Relaxed structures: P-4m2 CdZnTe2(100) [zincblende (110)] on I-42d AgInTe2(110)

2 cells of CdZnTe2(100) on 1 of AgInTe2(110), with [01-1] along [1-11]; the film is strained by +3.7% and −0.5% in the plane and −0.7% along its normal. The learned potential PET-MAD placed the film on the substrate, for up to three pairs of terminations. DFT then relaxed up to 6 Å on each side of the interface, with the rest of the substrate held and the rest of the film rigid, and the same atoms of each slab alone.

The strained slab of P-4m2 CdZnTe2(100) [zincblende (110)] alone (10 Cd, 20 Te and 10 Zn atoms), relaxed in r2SCAN+rVV10:
40
Lattice="7.8335 0 0 -2.446 7.4418 0 0 0 33.6" pbc="T T F"
Te 4.052 2.706 6.736
Te -1.088 6.427 6.737
Zn 3.574 0.214 7.503
Zn 6.268 3.934 7.503
Cd 2.731 3.655 9.036
Cd -2.408 7.376 9.036
Te 0.03 2.775 9.214
Te 2.724 6.497 9.214
Te 4.122 2.646 11.319
Te -1.018 6.367 11.319
Zn 6.619 3.674 11.387
Zn 1.479 7.396 11.387
Te 0.02 2.78 13.545
Cd 2.717 3.66 13.546
Te 2.713 6.501 13.545
Cd -2.423 7.381 13.546
Te 4.151 2.627 15.746
Zn -1.187 3.658 15.746
Te -0.989 6.348 15.746
Zn 1.507 7.379 15.746
Te 0.02 2.78 17.946
Cd 2.717 3.66 17.948
Te 2.713 6.501 17.946
Cd -2.423 7.381 17.948
Te 4.151 2.627 20.147
Zn -1.187 3.658 20.148
Te -0.989 6.348 20.147
Zn 1.507 7.379 20.148
Te 0.02 2.78 22.348
Cd 2.717 3.66 22.349
Te 2.713 6.501 22.348
Cd -2.423 7.381 22.349
Te 4.159 2.624 24.549
Te -0.981 6.345 24.549
Zn -1.172 3.649 24.586
Zn 1.522 7.37 24.586
Cd 7.476 0.221 26.174
Cd 2.336 3.942 26.174
Te -0.13 2.893 26.864
Te 2.564 6.614 26.864

The interface (10 Ag, 10 Cd, 10 In, 40 Te and 10 Zn atoms), relaxed in r2SCAN+rVV10:
80
Lattice="7.8335 0 0 -2.446 7.4418 0 0 0 57.6" pbc="T T F"
Te -1.247 6.55 7.078
Te 3.864 2.847 7.579
Ag 3.363 0.159 8.329
In 6.213 4.16 8.277
Ag -2.165 7.149 9.599
Te 0.016 2.611 9.908
In 2.587 3.719 9.901
Te 2.865 6.512 9.911
Te -1.173 6.496 12.133
In 3.917 0 12.153
Te 3.99 2.807 12.172
Ag -1.223 3.721 12.153
In 0 0 14.45
Te 0.073 2.807 14.43
Ag 2.694 3.721 14.45
Te 2.744 6.496 14.469
Ag 3.917 0 16.746
Te 3.967 2.775 16.727
In -1.223 3.721 16.746
Te -1.15 6.527 16.766
Ag 0 0 19.043
In 2.694 3.721 19.043
Te 2.767 6.527 19.024
Te 0.05 2.775 19.063
In 3.917 0 21.34
Ag -1.223 3.721 21.34
Te -1.173 6.496 21.32
Te 3.99 2.807 21.36
In 0 0 23.637
Te 0.073 2.807 23.617
Ag 2.694 3.721 23.637
Te 2.744 6.496 23.656
Ag 3.909 0.021 25.893
In 6.592 3.752 25.906
Te -1.152 6.55 25.947
Te 3.953 2.799 25.95
Te 0.097 2.764 28.192
Te 2.734 6.611 28.174
In 2.73 3.858 28.25
Ag 5.38 7.382 28.255
Cd -1.186 3.81 30.525
Cd 1.449 7.36 30.531
Te 3.962 2.806 30.586
Te -1.226 6.589 30.584
Te 0.223 2.682 32.69
Te 2.929 6.418 32.727
Zn 2.697 3.746 32.756
Zn -2.4 7.42 32.759
Cd 3.933 0.001 34.917
Te 3.936 2.84 34.921
Cd -1.194 3.72 34.901
Te -1.201 6.557 34.95
Zn 0.023 0.004 37.115
Te 0.221 2.694 37.115
Zn 2.717 3.725 37.115
Te 2.915 6.415 37.115
Cd 3.927 0.005 39.317
Te 3.924 2.846 39.315
Cd -1.213 3.726 39.317
Te -1.216 6.567 39.315
Zn 0.023 0.004 41.517
Te 0.221 2.694 41.516
Zn 2.717 3.725 41.517
Te 2.915 6.415 41.516
Cd 3.927 0.005 43.718
Te 3.924 2.846 43.717
Cd -1.213 3.726 43.718
Te -1.216 6.567 43.717
Zn 0.023 0.004 45.918
Te 0.221 2.694 45.918
Zn 2.717 3.725 45.918
Te 2.915 6.415 45.918
Te 3.971 2.818 48.068
Te -1.169 6.539 48.068
Cd -1.154 3.692 48.207
Cd 1.54 7.413 48.207
Zn 7.509 0.259 49.771
Zn 2.369 3.98 49.771
Te 0.149 2.754 50.525
Te 2.843 6.475 50.525

The strained slab of P-4m2 CdZnTe2(100) [zincblende (110)] alone (10 Cd, 20 Te and 10 Zn atoms), relaxed in r2SCAN+rVV10:
40
Lattice="7.8335 0 0 -2.446 7.4418 0 0 0 33.6" pbc="T T F"
Te 3.765 2.967 6.74
Te -1.374 6.689 6.74
Cd 3.531 0.3 7.44
Cd 6.224 4.021 7.439
Zn 0.015 0.011 9.008
Zn 2.709 3.732 9.008
Te 0.209 2.705 9.066
Te 2.903 6.425 9.067
Te 3.908 2.859 11.242
Te -1.232 6.578 11.242
Cd 3.915 0.016 11.283
Cd -1.225 3.736 11.283
Zn 0.023 0.004 13.45
Te 0.221 2.694 13.449
Zn 2.716 3.725 13.45
Te 2.915 6.415 13.449
Te 3.923 2.846 15.65
Te -1.217 6.567 15.65
Cd 3.926 0.005 15.651
Cd -1.214 3.726 15.651
Zn 0.023 0.004 17.851
Te 0.221 2.694 17.851
Zn 2.716 3.725 17.851
Te 2.915 6.415 17.851
Cd 3.926 0.005 20.053
Te 3.923 2.846 20.051
Cd -1.214 3.726 20.053
Te -1.217 6.567 20.051
Zn 0.023 0.004 22.252
Te 0.221 2.694 22.252
Zn 2.716 3.725 22.252
Te 2.915 6.415 22.252
Te 3.97 2.818 24.402
Te -1.17 6.539 24.402
Cd -1.154 3.691 24.542
Cd 1.54 7.412 24.542
Zn 7.509 0.259 26.105
Zn 2.369 3.98 26.105
Te 0.149 2.754 26.86
Te 2.843 6.475 26.86
